Relaxed crystal structures

YCu2As2 (P-3m1), relaxed in r2SCAN:
{"group": "P-3m1", "cell": {"a": 4.055, "c": 6.526}, "sites": [["Y", "1a", 0, 0, 0], ["Cu", "2d", "1/3", "2/3", 0.642], ["As", "2d", "1/3", "2/3", 0.2639]]}

LaCu2As2 (I4/mmm), relaxed in r2SCAN:
{"group": "I4/mmm", "cell": {"a": 4.03, "c": 11.509}, "sites": [["La", "2a", 0, 0, 0], ["Cu", "4d", 0, 0.5, 0.25], ["As", "4e", 0, 0, 0.3709]]}

YCu2As2 (I4/mmm), relaxed in r2SCAN:
{"group": "I4/mmm", "cell": {"a": 3.837, "c": 11.86}, "sites": [["Y", "2a", 0, 0, 0], ["Cu", "4d", 0, 0.5, 0.25], ["As", "4e", 0, 0, 0.3789]]}

YCu2As2 (Pnma), relaxed in r2SCAN:
{"group": "Pnma", "cell": {"a": 9.341, "b": 3.891, "c": 9.976}, "sites": [["Y", "4c", 0.2582, 0.25, 0.3069], ["Cu", "4c", 0.0551, 0.25, 0.5844], ["Cu", "4c", 0.0647, 0.25, 0.0511], ["As", "4c", 0.4786, 0.25, 0.6869], ["As", "4c", 0.3172, 0.25, 0.0213]]}

YCu2As2 (P4/nmm), relaxed in r2SCAN:
{"group": "P4/nmm", "origin": 2, "cell": {"a": 4.254, "c": 9.633}, "sites": [["Y", "2c", 0.25, 0.25, 0.2419], ["Cu", "2b", 0.75, 0.25, 0.5], ["Cu", "2c", 0.25, 0.25, 0.8746], ["As", "2a", 0.75, 0.25, 0], ["As", "2c", 0.25, 0.25, 0.6349]]}
